Relaxed structures: P4/nmm WO3(001) on P-31m CaSb2O6(10-12)

2 cells of WO3(001) on 1 of CaSb2O6(10-12), with [100] along [1-210]; the film is strained by −0.9% and −2.1% in the plane and +2.4% along its normal. The learned potential PET-MAD placed the film on the substrate, for up to three pairs of terminations. DFT then relaxed up to 6 Å on each side of the interface, with the rest of the substrate held and the rest of the film rigid, and the same atoms of each slab alone.

The interface (9 Ca, 126 O, 18 Sb and 24 W atoms), relaxed in r2SCAN+rVV10:
177
Lattice="5.2529 0 0 0 10.3765 0 0 0 57.6" pbc="T T F"
O 0.465 4.649 6.747
O 4.795 1.276 6.915
Sb 0.31 2.856 7.518
O 3.603 6.506 7.523
Ca 5.187 9.666 7.938
O 1.991 2.406 8.125
O 0.934 7.487 8.074
Sb 5.198 5.731 8.361
O 4.58 3.854 8.897
O 3.241 9.002 8.934
Sb 2.6 7.085 9.113
O 1.619 5.382 9.412
O 0.94 0.024 9.839
Ca 2.639 3.29 10.038
O 4.266 6.444 10.022
O 3.605 1.064 10.401
Sb 2.615 9.729 10.695
O 1.91 7.878 10.838
O 0.698 2.525 11.234
Sb 5.244 0.677 11.462
O 4.281 9.319 11.714
O 3.606 4.025 12.036
Ca 5.237 7.164 12.111
O 1.66 0.017 12.331
O 0.966 5.055 12.604
Sb 0 3.338 12.908
O 4.559 1.484 13.135
O 3.32 6.522 13.409
Sb 2.626 4.668 13.637
O 1.66 2.952 13.94
O 0.966 7.99 14.214
Ca 2.626 0.809 14.366
O 4.287 4.005 14.518
O 3.593 9.044 14.792
Sb 2.626 7.327 15.095
O 1.933 5.473 15.323
O 0.694 0.135 15.596
Sb 0 8.657 15.824
O 4.287 6.94 16.127
O 3.593 1.602 16.401
Ca 0 4.798 16.553
O 1.66 7.994 16.705
O 0.966 2.656 16.979
Sb 0 0.939 17.282
O 4.559 9.462 17.51
O 3.32 4.123 17.784
Sb 2.626 2.269 18.012
O 1.66 0.552 18.315
O 0.966 5.591 18.588
Ca 2.626 8.787 18.741
O 4.287 1.606 18.893
O 3.593 6.645 19.166
Sb 2.626 4.928 19.47
O 1.933 3.074 19.697
O 0.694 8.112 19.971
Sb 0 6.258 20.199
O 4.287 4.541 20.502
O 3.588 9.578 20.768
Ca 0.003 2.421 20.952
O 1.658 5.594 21.076
O 0.963 0.252 21.316
Sb 5.251 8.916 21.645
O 4.552 7.072 21.875
O 3.319 1.742 22.191
Sb 2.619 10.265 22.353
O 1.635 8.556 22.725
O 0.967 3.222 22.996
Ca 2.623 6.364 23.143
O 4.289 9.615 23.248
O 3.603 4.224 23.624
Sb 2.614 2.523 23.903
O 1.893 0.654 24.017
O 0.646 5.761 24.355
Sb 0.014 3.848 24.644
O 4.282 2.095 24.934
O 3.513 7.23 25.026
Ca 0.03 10.329 25.204
O 1.617 3.117 25.492
Sb 4.996 6.58 25.915
O 4.596 4.687 26.35
O 1.923 0.471 26.589
O 1.634 6.071 26.797
O 0.063 8.315 26.805
W 2.171 0.805 28.249
O 3.714 1.82 28.269
O 3.823 6.865 28.341
O 1.016 2.243 28.466
W 2.176 6.008 28.466
O 3.287 9.565 28.514
O 3.192 4.323 28.651
W 4.806 8.582 28.838
O 0.648 10.028 28.781
W 4.751 3.391 28.932
O 0.606 4.813 28.874
O 1.229 7.428 29.004
O 2.275 0.717 30.513
O 4.714 3.115 30.636
O 2.331 5.805 30.579
O 4.655 8.384 30.581
W 2.228 0.633 32.244
W 2.23 5.819 32.305
O 0.895 1.914 32.594
O 3.523 1.928 32.596
O 0.907 4.513 32.601
O 3.534 4.521 32.596
O 0.895 7.103 32.594
O 3.523 7.116 32.596
O 0.907 9.701 32.601
O 3.534 9.709 32.596
W 4.844 3.219 32.944
W 4.844 8.408 32.944
O 2.217 0.625 34.545
O 2.217 5.813 34.545
O 4.844 3.218 34.662
O 4.844 8.406 34.662
W 2.218 0.625 36.263
W 2.218 5.814 36.263
O 0.895 1.914 36.608
O 3.523 1.928 36.61
O 0.907 4.513 36.614
O 3.534 4.521 36.609
O 0.895 7.103 36.608
O 3.523 7.116 36.61
O 0.907 9.701 36.614
O 3.534 9.709 36.609
W 4.844 3.219 36.958
W 4.844 8.408 36.958
O 2.217 0.625 38.559
O 2.217 5.813 38.559
O 4.844 3.218 38.675
O 4.844 8.406 38.675
W 2.218 0.625 40.276
W 2.218 5.814 40.276
O 0.895 1.914 40.621
O 3.523 1.928 40.623
O 0.907 4.513 40.627
O 3.534 4.521 40.623
O 0.895 7.103 40.621
O 3.523 7.116 40.623
O 0.907 9.701 40.627
O 3.534 9.709 40.623
W 4.844 3.219 40.971
W 4.844 8.408 40.971
O 2.217 0.625 42.572
O 2.217 5.813 42.572
O 4.844 3.218 42.689
O 4.844 8.406 42.689
W 2.218 0.625 44.29
W 2.218 5.814 44.29
O 0.895 1.914 44.634
O 3.523 1.928 44.637
O 0.907 4.513 44.641
O 3.534 4.521 44.636
O 0.895 7.103 44.634
O 3.523 7.116 44.637
O 0.907 9.701 44.641
O 3.534 9.709 44.636
W 4.844 3.219 44.984
W 4.844 8.408 44.984
O 2.22 0.625 46.608
O 2.22 5.813 46.608
O 4.841 3.221 46.718
O 4.841 8.41 46.718
W 2.22 0.623 48.323
W 2.22 5.811 48.323
O 0.775 1.748 48.774
O 3.351 2.053 48.784
O 1.08 4.388 48.783
O 3.659 4.689 48.778
O 0.775 6.936 48.774
O 3.351 7.241 48.784
O 1.08 9.576 48.783
O 3.659 9.878 48.778
W 4.846 3.215 49.097
W 4.846 8.404 49.097
O 4.844 3.22 50.781
O 4.844 8.409 50.781

The strained slab of P4/nmm WO3(001) alone (72 O and 24 W atoms), relaxed in r2SCAN+rVV10:
96
Lattice="5.2529 0 0 0 10.3765 0 0 0 38.4" pbc="T T F"
O 2.215 0.616 7.04
O 2.215 5.804 7.04
W 2.213 0.612 8.723
W 2.213 5.8 8.723
O 3.716 1.77 9.046
O 3.387 4.321 9.049
O 0.711 4.645 9.039
O 3.716 6.958 9.046
O 3.387 9.509 9.049
O 0.711 9.834 9.039
O 1.042 2.095 9.052
O 1.042 7.284 9.053
W 4.84 3.206 9.499
W 4.84 8.394 9.499
O 2.213 0.61 11.097
O 2.213 5.798 11.097
O 4.84 3.21 11.219
O 4.84 8.398 11.219
W 2.214 0.612 12.828
W 2.214 5.8 12.828
O 0.891 1.901 13.178
O 3.519 1.915 13.181
O 0.904 4.5 13.185
O 3.53 4.507 13.18
O 0.891 7.09 13.178
O 3.519 7.103 13.181
O 0.904 9.688 13.185
O 3.53 9.696 13.18
W 4.84 3.206 13.528
W 4.84 8.394 13.528
O 2.213 0.611 15.129
O 2.213 5.799 15.129
O 4.84 3.204 15.246
O 4.84 8.393 15.246
W 2.214 0.612 16.847
W 2.214 5.8 16.847
O 0.891 1.901 17.192
O 3.519 1.915 17.194
O 0.904 4.5 17.198
O 3.53 4.507 17.194
O 0.891 7.09 17.192
O 3.519 7.103 17.194
O 0.904 9.688 17.198
O 3.53 9.696 17.194
W 4.84 3.206 17.542
W 4.84 8.394 17.542
O 2.213 0.611 19.143
O 2.213 5.799 19.143
O 4.84 3.204 19.26
O 4.84 8.393 19.26
W 2.214 0.612 20.861
W 2.214 5.8 20.861
O 0.891 1.901 21.205
O 3.519 1.915 21.208
O 0.904 4.5 21.212
O 3.53 4.507 21.207
O 0.891 7.09 21.205
O 3.519 7.103 21.208
O 0.904 9.688 21.212
O 3.53 9.696 21.207
W 4.84 3.206 21.555
W 4.84 8.394 21.555
O 2.213 0.611 23.156
O 2.213 5.799 23.156
O 4.84 3.204 23.273
O 4.84 8.393 23.273
W 2.214 0.612 24.874
W 2.214 5.8 24.874
O 0.891 1.901 25.219
O 3.519 1.915 25.221
O 0.904 4.5 25.225
O 3.53 4.507 25.221
O 0.891 7.09 25.219
O 3.519 7.103 25.221
O 0.904 9.688 25.225
O 3.53 9.696 25.221
W 4.84 3.206 25.569
W 4.84 8.394 25.569
O 2.216 0.611 27.192
O 2.216 5.8 27.192
O 4.837 3.208 27.302
O 4.837 8.396 27.302
W 2.216 0.61 28.907
W 2.216 5.798 28.907
O 0.771 1.735 29.358
O 3.348 2.04 29.368
O 1.076 4.375 29.367
O 3.655 4.676 29.362
O 0.771 6.923 29.358
O 3.348 7.228 29.368
O 1.076 9.563 29.367
O 3.655 9.864 29.362
W 4.843 3.202 29.682
W 4.843 8.39 29.682
O 4.84 3.207 31.365
O 4.84 8.395 31.365
